Relaxed structures: K3Sb2

In K3Sb2, one K atom in 18 (14-fold site) was replaced by Ca, Rb or Sr. All runs used one cell of 30 atoms, in which the atoms and the lattice relaxed.

K3Sb2 (C2/c), relaxed in HSE06:
{"group": "C2/c", "cell": {"a": 9.291, "b": 9.557, "c": 9.27, "beta": 105.58}, "sites": [["K", "4e", 0, 0.1608, 0.75], ["K", "8f", 0.2095, 0.4511, 0.485], ["Sb", "8f", 0.0964, 0.2169, 0.1581]]}

Ca substituting for K (14-fold site) in K3Sb2 (C2/c), 1 in 18, relaxed in r2SCAN:
{"group": "C2", "cell": {"a": 18.125, "b": 9.556, "c": 14.47, "beta": 113.34}, "sites": [["Ca", "2b", 0, 0.956, 0.5], ["K", "2a", 0, 0.7424, 0], ["K", "4c", 0.0158, 0.6295, 0.275], ["K", "4c", 0.0191, 0.0352, 0.778], ["K", "4c", 0.1466, 0.5247, 0.5588], ["K", "4c", 0.1482, 0.132, 0.063], ["K", "4c", 0.1675, 0.2369, 0.3335], ["K", "4c", 0.1701, 0.4203, 0.8346], ["K", "4c", 0.1852, 0.5365, 0.1059], ["K", "4c", 0.195, 0.141, 0.6074], ["Sb", "4c", 0.0013, 0.3663, 0.0972], ["Sb", "4c", 0.0041, 0.2803, 0.5987], ["Sb", "4c", 0.1562, 0.8172, 0.7179], ["Sb", "4c", 0.1585, 0.8639, 0.4373], ["Sb", "4c", 0.1596, 0.8696, 0.2412], ["Sb", "4c", 0.1667, 0.7975, 0.9184]]}

Ca substituting for K (14-fold site) in K3Sb2 (C2/c), 1 in 18, relaxed in PBEsol:
{"group": "C2", "cell": {"a": 17.923, "b": 9.489, "c": 14.177, "beta": 113.0}, "sites": [["Ca", "2b", 0, 0.9571, 0.5], ["K", "2a", 0, 0.7414, 0], ["K", "4c", 0.0158, 0.6305, 0.2766], ["K", "4c", 0.0191, 0.0335, 0.7789], ["K", "4c", 0.1465, 0.5237, 0.5578], ["K", "4c", 0.1471, 0.1314, 0.0609], ["K", "4c", 0.1673, 0.2372, 0.3326], ["K", "4c", 0.1706, 0.4182, 0.8354], ["K", "4c", 0.1856, 0.5356, 0.1072], ["K", "4c", 0.1947, 0.1441, 0.6074], ["Sb", "4c", 0.0015, 0.3668, 0.0993], ["Sb", "4c", 0.0041, 0.2805, 0.6006], ["Sb", "4c", 0.1548, 0.8198, 0.7125], ["Sb", "4c", 0.158, 0.8642, 0.4405], ["Sb", "4c", 0.1596, 0.8703, 0.2406], ["Sb", "4c", 0.1668, 0.795, 0.9174]]}

Ca substituting for K (14-fold site) in K3Sb2 (C2/c), 1 in 18, relaxed in HSE06:
{"group": "C2", "cell": {"a": 18.195, "b": 9.589, "c": 14.425, "beta": 112.87}, "sites": [["Ca", "2b", 0, 0.957, 0.5], ["K", "2a", 0, 0.7463, 0], ["K", "4c", 0.0159, 0.6299, 0.2762], ["K", "4c", 0.0185, 0.0336, 0.7778], ["K", "4c", 0.1467, 0.5242, 0.5584], ["K", "4c", 0.1482, 0.1323, 0.0628], ["K", "4c", 0.1674, 0.2383, 0.3331], ["K", "4c", 0.1705, 0.4159, 0.8349], ["K", "4c", 0.1844, 0.5361, 0.1062], ["K", "4c", 0.1953, 0.1424, 0.6075], ["Sb", "4c", 0.0004, 0.3672, 0.0967], ["Sb", "4c", 0.0041, 0.2799, 0.5986], ["Sb", "4c", 0.156, 0.8193, 0.716], ["Sb", "4c", 0.1581, 0.8633, 0.4387], ["Sb", "4c", 0.16, 0.8703, 0.2428], ["Sb", "4c", 0.1659, 0.7956, 0.9155]]}

Rb substituting for K (14-fold site) in K3Sb2 (C2/c), 1 in 18, relaxed in r2SCAN:
{"group": "C2", "cell": {"a": 18.37, "b": 9.527, "c": 14.846, "beta": 113.91}, "sites": [["K", "2b", 0, 0.5757, 0.5], ["K", "4c", 0.0182, 0.8685, 0.2716], ["K", "4c", 0.0186, 0.4657, 0.7704], ["K", "4c", 0.1483, 0.9655, 0.5615], ["K", "4c", 0.1487, 0.3688, 0.0628], ["K", "4c", 0.1661, 0.2578, 0.3334], ["K", "4c", 0.1665, 0.0764, 0.8332], ["K", "4c", 0.1843, 0.9646, 0.1045], ["K", "4c", 0.1847, 0.3679, 0.6044], ["Rb", "2a", 0, 0.7513, 0], ["Sb", "4c", 0.0015, 0.138, 0.0952], ["Sb", "4c", 0.0019, 0.1986, 0.5952], ["Sb", "4c", 0.1659, 0.698, 0.7368], ["Sb", "4c", 0.1665, 0.6327, 0.2411], ["Sb", "4c", 0.1688, 0.6356, 0.4304], ["Sb", "4c", 0.1704, 0.6985, 0.9273]]}

Rb substituting for K (14-fold site) in K3Sb2 (C2/c), 1 in 18, relaxed in PBEsol:
{"group": "C2", "cell": {"a": 18.157, "b": 9.428, "c": 14.598, "beta": 113.71}, "sites": [["K", "2b", 0, 0.5765, 0.5], ["K", "4c", 0.0187, 0.8679, 0.2728], ["K", "4c", 0.0192, 0.4663, 0.7717], ["K", "4c", 0.1478, 0.9662, 0.5603], ["K", "4c", 0.1481, 0.3682, 0.0616], ["K", "4c", 0.166, 0.2571, 0.3334], ["K", "4c", 0.1666, 0.0772, 0.8332], ["K", "4c", 0.185, 0.9651, 0.1058], ["K", "4c", 0.1853, 0.3671, 0.6057], ["Rb", "2a", 0, 0.7509, 0], ["Sb", "4c", 0.0017, 0.1362, 0.0966], ["Sb", "4c", 0.002, 0.1999, 0.5967], ["Sb", "4c", 0.1657, 0.6995, 0.7353], ["Sb", "4c", 0.1663, 0.6313, 0.2397], ["Sb", "4c", 0.1689, 0.6343, 0.432], ["Sb", "4c", 0.1705, 0.7, 0.9286]]}

Rb substituting for K (14-fold site) in K3Sb2 (C2/c), 1 in 18, relaxed in HSE06:
{"group": "C2", "cell": {"a": 18.425, "b": 9.56, "c": 14.848, "beta": 113.69}, "sites": [["K", "2a", 0, 0.7438, 0], ["K", "4c", 0.0183, 0.0349, 0.7722], ["K", "4c", 0.0188, 0.6326, 0.2709], ["K", "4c", 0.148, 0.1326, 0.061], ["K", "4c", 0.1483, 0.5351, 0.5623], ["K", "4c", 0.166, 0.4229, 0.8335], ["K", "4c", 0.1665, 0.2447, 0.3332], ["K", "4c", 0.1848, 0.1313, 0.6051], ["K", "4c", 0.1851, 0.5344, 0.105], ["Rb", "2b", 0, 0.9164, 0.5], ["Sb", "4c", 0.0014, 0.3031, 0.5946], ["Sb", "4c", 0.0017, 0.3666, 0.0946], ["Sb", "4c", 0.1663, 0.8659, 0.2374], ["Sb", "4c", 0.1667, 0.7982, 0.7417], ["Sb", "4c", 0.1686, 0.8014, 0.9299], ["Sb", "4c", 0.1703, 0.8664, 0.4267]]}

Sr substituting for K (14-fold site) in K3Sb2 (C2/c), 1 in 18, relaxed in r2SCAN:
{"group": "C2", "cell": {"a": 18.201, "b": 9.566, "c": 14.577, "beta": 113.62}, "sites": [["K", "2b", 0, 0.5763, 0.5], ["K", "4c", 0.0165, 0.4634, 0.7731], ["K", "4c", 0.0191, 0.8693, 0.2785], ["K", "4c", 0.1475, 0.3589, 0.06], ["K", "4c", 0.1493, 0.9669, 0.5639], ["K", "4c", 0.1674, 0.0705, 0.834], ["K", "4c", 0.1691, 0.2555, 0.3341], ["K", "4c", 0.1855, 0.3695, 0.6053], ["K", "4c", 0.1952, 0.9719, 0.1084], ["Sb", "4c", 0.0014, 0.1997, 0.5964], ["Sb", "4c", 0.0041, 0.1189, 0.0983], ["Sb", "4c", 0.1587, 0.6463, 0.224], ["Sb", "4c", 0.1604, 0.7021, 0.7391], ["Sb", "4c", 0.1619, 0.6967, 0.9346], ["Sb", "4c", 0.1672, 0.6319, 0.4219], ["Sr", "2a", 0, 0.7807, 0]]}

Sr substituting for K (14-fold site) in K3Sb2 (C2/c), 1 in 18, relaxed in PBEsol:
{"group": "C2", "cell": {"a": 17.994, "b": 9.482, "c": 14.313, "beta": 113.36}, "sites": [["K", "2a", 0, 0.7427, 0], ["K", "4c", 0.0167, 0.631, 0.2746], ["K", "4c", 0.0194, 0.0346, 0.7795], ["K", "4c", 0.1469, 0.5252, 0.5588], ["K", "4c", 0.1485, 0.1337, 0.0625], ["K", "4c", 0.1674, 0.2377, 0.3337], ["K", "4c", 0.1694, 0.4208, 0.8343], ["K", "4c", 0.1858, 0.5354, 0.1064], ["K", "4c", 0.1952, 0.1401, 0.609], ["Sb", "4c", 0.0014, 0.3674, 0.0982], ["Sb", "4c", 0.0041, 0.2847, 0.5999], ["Sb", "4c", 0.1581, 0.8136, 0.7209], ["Sb", "4c", 0.1604, 0.8696, 0.2381], ["Sb", "4c", 0.1619, 0.8643, 0.4369], ["Sb", "4c", 0.1672, 0.7965, 0.9223], ["Sr", "2b", 0, 0.948, 0.5]]}

Sr substituting for K (14-fold site) in K3Sb2 (C2/c), 1 in 18, relaxed in HSE06:
{"group": "C2", "cell": {"a": 18.278, "b": 9.584, "c": 14.545, "beta": 113.17}, "sites": [["K", "2a", 0, 0.7479, 0], ["K", "4c", 0.0165, 0.6305, 0.2746], ["K", "4c", 0.0186, 0.034, 0.7783], ["K", "4c", 0.1474, 0.5254, 0.5595], ["K", "4c", 0.1496, 0.1345, 0.0642], ["K", "4c", 0.1675, 0.2383, 0.3341], ["K", "4c", 0.1697, 0.4178, 0.8342], ["K", "4c", 0.1848, 0.5362, 0.1057], ["K", "4c", 0.1959, 0.139, 0.6088], ["Sb", "4c", 0.0003, 0.3681, 0.0956], ["Sb", "4c", 0.0043, 0.2849, 0.5982], ["Sb", "4c", 0.1589, 0.8146, 0.7231], ["Sb", "4c", 0.1607, 0.8692, 0.2403], ["Sb", "4c", 0.1618, 0.8626, 0.4356], ["Sb", "4c", 0.1663, 0.7963, 0.9196], ["Sr", "2b", 0, 0.9493, 0.5]]}
